Relaxed structures: YPdZn

In YPdZn, every Pd atom was replaced by Cu, Rh or Ir. Each began in the structure of YPdZn, and the atoms and the lattice relaxed within its symmetry.

YPdZn (Cmcm), relaxed in PBEsol (our DFT code):
{"group": "Cmcm", "cell": {"a": 4.301, "b": 9.746, "c": 5.404}, "sites": [["Pd", "4c", 0, 0.4129, 0.25], ["Y", "4c", 0, 0.2934, 0.75], ["Zn", "4a", 0, 0, 0]]}

YPdZn (Cmcm), relaxed in BEEF-vdW (VASP):
{"group": "Cmcm", "cell": {"a": 4.425, "b": 9.824, "c": 5.569}, "sites": [["Pd", "4c", 0, 0.4066, 0.25], ["Y", "4c", 0, 0.2958, 0.75], ["Zn", "4a", 0, 0, 0]]}

YPdZn (Cmcm), relaxed in r2SCAN+SOC (our DFT code):
{"group": "Cmcm", "cell": {"a": 4.329, "b": 9.836, "c": 5.468}, "sites": [["Pd", "4c", 0, 0.4126, 0.25], ["Y", "4c", 0, 0.2939, 0.75], ["Zn", "4a", 0, 0, 0]]}

YCuZn (Cmcm), relaxed in PBEsol (our DFT code):
{"group": "Cmcm", "cell": {"a": 4.19, "b": 9.836, "c": 5.214}, "sites": [["Cu", "4c", 0, 0.4163, 0.75], ["Y", "4c", 0, 0.2964, 0.25], ["Zn", "4a", 0, 0, 0]]}

YCuZn (Cmcm), relaxed in BEEF-vdW (VASP):
{"group": "Cmcm", "cell": {"a": 4.313, "b": 9.836, "c": 5.447}, "sites": [["Cu", "4c", 0, 0.4083, 0.25], ["Y", "4c", 0, 0.2987, 0.75], ["Zn", "4a", 0, 0, 0]]}

YCuZn (Cmcm), relaxed in r2SCAN+SOC (our DFT code):
{"group": "Cmcm", "cell": {"a": 4.237, "b": 9.961, "c": 5.236}, "sites": [["Cu", "4c", 0, 0.4166, 0.75], ["Y", "4c", 0, 0.2974, 0.25], ["Zn", "4a", 0, 0, 0]]}

YRhZn (Cmcm), relaxed in PBEsol (our DFT code):
{"group": "Cmcm", "cell": {"a": 4.114, "b": 9.709, "c": 5.487}, "sites": [["Rh", "4c", 0, 0.415, 0.25], ["Y", "4c", 0, 0.291, 0.75], ["Zn", "4a", 0, 0, 0]]}

YRhZn (Cmcm), relaxed in BEEF-vdW (VASP):
{"group": "Cmcm", "cell": {"a": 4.223, "b": 9.82, "c": 5.61}, "sites": [["Rh", "4c", 0, 0.4111, 0.25], ["Y", "4c", 0, 0.2923, 0.75], ["Zn", "4a", 0, 0, 0]]}

YRhZn (Cmcm), relaxed in r2SCAN+SOC (our DFT code):
{"group": "Cmcm", "cell": {"a": 4.117, "b": 9.811, "c": 5.572}, "sites": [["Rh", "4c", 0, 0.4156, 0.25], ["Y", "4c", 0, 0.2905, 0.75], ["Zn", "4a", 0, 0, 0]]}

YIrZn (Cmcm), relaxed in BEEF-vdW (VASP):
{"group": "Cmcm", "cell": {"a": 4.217, "b": 9.901, "c": 5.579}, "sites": [["Ir", "4c", 0, 0.41, 0.25], ["Y", "4c", 0, 0.2902, 0.75], ["Zn", "4a", 0, 0, 0]]}

YCuZn (Cmcm), held on the lattice of YPdZn, relaxed in r2SCAN (our DFT code):
{"group": "Cmcm", "cell": {"a": 4.331, "b": 9.835, "c": 5.467}, "sites": [["Cu", "4c", 0, 0.4114, 0.25], ["Y", "4c", 0, 0.2996, 0.75], ["Zn", "4a", 0, 0, 0]]}

YCuZn (Cmcm), held on the lattice of YPdZn, relaxed in PBEsol (our DFT code):
{"group": "Cmcm", "cell": {"a": 4.301, "b": 9.746, "c": 5.404}, "sites": [["Cu", "4c", 0, 0.4117, 0.25], ["Y", "4c", 0, 0.2983, 0.75], ["Zn", "4a", 0, 0, 0]]}

YCuZn (Cmcm), held on the lattice of YPdZn, relaxed in BEEF-vdW (VASP):
{"group": "Cmcm", "cell": {"a": 4.425, "b": 9.824, "c": 5.569}, "sites": [["Cu", "4c", 0, 0.4043, 0.25], ["Y", "4c", 0, 0.3003, 0.75], ["Zn", "4a", 0, 0, 0]]}

YCuZn (Cmcm), held on the lattice of YPdZn, relaxed in r2SCAN+SOC (our DFT code):
{"group": "Cmcm", "cell": {"a": 4.329, "b": 9.836, "c": 5.468}, "sites": [["Cu", "4c", 0, 0.4115, 0.25], ["Y", "4c", 0, 0.2996, 0.75], ["Zn", "4a", 0, 0, 0]]}
